Relaxed structures from a DFT study of Ta at the (11-21)[1-100] symmetric tilt grain boundary in hcp Ru

They can include metastable forms and reference structures, such as a clean host or a free molecule. Learned potentials proposed many of the starting structures, and made any amorphous part.

A bicrystal and its third vector (Ru159Ta), relaxed in r2SCAN:
160
Lattice="9.3673 0 -0.0042 -4.6836 8.9433 0.0137 -0.0115 0.0336 25.9092" pbc="T T T"
Ru 2.424 2.54 0.048
Ru 7.108 2.538 0.051
Ru 0.083 7.011 0.051
Ru 4.768 7.011 0.052
Ru 1.006 0.477 0.724
Ru 5.688 0.477 0.725
Ru -1.337 4.948 0.723
Ru 3.347 4.948 0.724
Ru 0.158 2.941 1.303
Ru 4.842 2.941 1.303
Ru -2.184 7.412 1.3
Ru 2.501 7.412 1.303
Ru 3.356 0.898 1.953
Ru 8.042 0.898 1.953
Ru 1.016 5.371 1.955
Ru 5.7 5.37 1.954
Ru 2.521 3.325 2.611
Ru 7.205 3.326 2.607
Ru 0.18 7.8 2.61
Ru 4.863 7.798 2.608
Ru 0.972 1.312 3.244
Ru 5.657 1.313 3.243
Ru -1.37 5.785 3.242
Ru 3.314 5.783 3.242
Ru 0.194 3.756 3.891
Ru 4.877 3.757 3.891
Ru -2.147 8.23 3.895
Ru 2.536 8.227 3.889
Ru 3.319 1.726 4.541
Ru 8 1.726 4.542
Ru 0.976 6.195 4.543
Ru 5.66 6.197 4.544
Ru -2.149 4.166 5.194
Ru 2.534 4.166 5.187
Ru -4.493 8.64 5.192
Ru 0.192 8.638 5.187
Ru 0.978 2.134 5.832
Ru 5.661 2.135 5.834
Ru -1.364 6.603 5.829
Ru 3.32 6.608 5.829
Ru 2.534 0.097 6.461
Ru 7.215 0.098 6.462
Ru 0.19 4.569 6.467
Ru 4.874 4.571 6.466
Ru 3.319 2.543 7.111
Ru 8.002 2.537 7.109
Ru 0.976 7.004 7.11
Ru 5.658 7.011 7.105
Ru 0.192 0.51 7.76
Ru 4.879 0.506 7.757
Ru -2.148 4.973 7.757
Ru 2.532 4.983 7.761
Ru 0.977 2.946 8.418
Ru 5.653 2.953 8.402
Ru -1.369 7.417 8.404
Ru 3.312 7.419 8.409
Ru 2.533 0.91 9.037
Ru 0.196 5.398 9.043
Ru 7.208 0.909 9.062
Ru 4.883 5.407 9.051
Ru -1.346 3.375 9.699
Ru 3.338 3.381 9.703
Ru 0.978 7.833 9.693
Ru -3.695 7.851 9.688
Ru 0.154 1.321 10.332
Ru 4.885 1.325 10.322
Ru -2.199 5.798 10.338
Ru 2.501 5.792 10.356
Ru 5.686 3.743 10.997
Ru 0.971 3.786 10.981
Ru -1.341 8.221 10.996
Ru 3.34 8.227 11.007
Ru 7.184 1.754 11.595
Ru 0.154 6.223 11.586
Ru 4.876 6.248 11.551
Ta 2.463 1.757 11.651
Ru 1.06 8.646 12.239
Ru -1.285 4.187 12.261
Ru 3.496 4.26 12.301
Ru -3.655 8.625 12.277
Ru -0.138 1.98 13.036
Ru 4.655 1.986 12.971
Ru -2.413 6.452 12.993
Ru 2.216 6.455 13.025
Ru 1.323 4.031 13.657
Ru 5.973 4.082 13.677
Ru -1.036 8.544 13.671
Ru 3.616 8.533 13.691
Ru 2.144 1.587 14.315
Ru 6.854 1.611 14.297
Ru -0.167 6.068 14.261
Ru 4.489 6.071 14.265
Ru -1.018 3.644 14.926
Ru 3.649 3.629 14.904
Ru -3.382 8.097 14.917
Ru 1.299 8.107 14.925
Ru -0.197 1.207 15.568
Ru 4.483 1.207 15.572
Ru -2.545 5.679 15.572
Ru 2.14 5.676 15.564
Ru 1.339 3.235 16.212
Ru 6.029 3.227 16.209
Ru -1.002 7.696 16.201
Ru 3.684 7.695 16.206
Ru 4.463 5.245 16.846
Ru 2.123 0.776 16.865
Ru 6.803 0.781 16.864
Ru -0.22 5.252 16.855
Ru -0.999 2.811 17.507
Ru 3.685 2.809 17.511
Ru -3.345 7.279 17.508
Ru 1.343 7.28 17.505
Ru 4.468 0.367 18.152
Ru 9.148 0.366 18.155
Ru 2.125 4.839 18.157
Ru 6.807 4.841 18.15
Ru 1.338 2.401 18.799
Ru 6.023 2.402 18.797
Ru -1.004 6.873 18.795
Ru 3.68 6.871 18.796
Ru -0.215 4.437 19.431
Ru 4.469 4.436 19.43
Ru -2.558 8.907 19.445
Ru 2.127 8.907 19.447
Ru -1.001 1.998 20.073
Ru 3.683 1.997 20.07
Ru -3.343 6.469 20.071
Ru 1.34 6.469 20.072
Ru 2.124 4.028 20.719
Ru 6.807 4.028 20.719
Ru -0.219 8.5 20.719
Ru 4.466 8.5 20.719
Ru 1.344 1.588 21.373
Ru 6.026 1.586 21.373
Ru -1 6.059 21.371
Ru 3.684 6.059 21.372
Ru -0.222 3.614 22.021
Ru 4.463 3.613 22.02
Ru -2.563 8.084 22.02
Ru 2.121 8.085 22.021
Ru 3.669 1.157 22.654
Ru 8.352 1.157 22.656
Ru 1.327 5.627 22.654
Ru 6.011 5.628 22.654
Ru 2.165 3.2 23.308
Ru 6.848 3.201 23.308
Ru -0.177 7.672 23.308
Ru 4.506 7.672 23.308
Ru 1.306 0.77 23.958
Ru 5.991 0.772 23.959
Ru -1.036 5.241 23.959
Ru 3.647 5.243 23.958
Ru -0.188 2.779 24.539
Ru 4.494 2.779 24.537
Ru -2.53 7.249 24.539
Ru 2.153 7.25 24.538
Ru 3.572 0.371 25.213
Ru 8.256 0.37 25.212
Ru 1.231 4.843 25.212
Ru 5.914 4.843 25.213
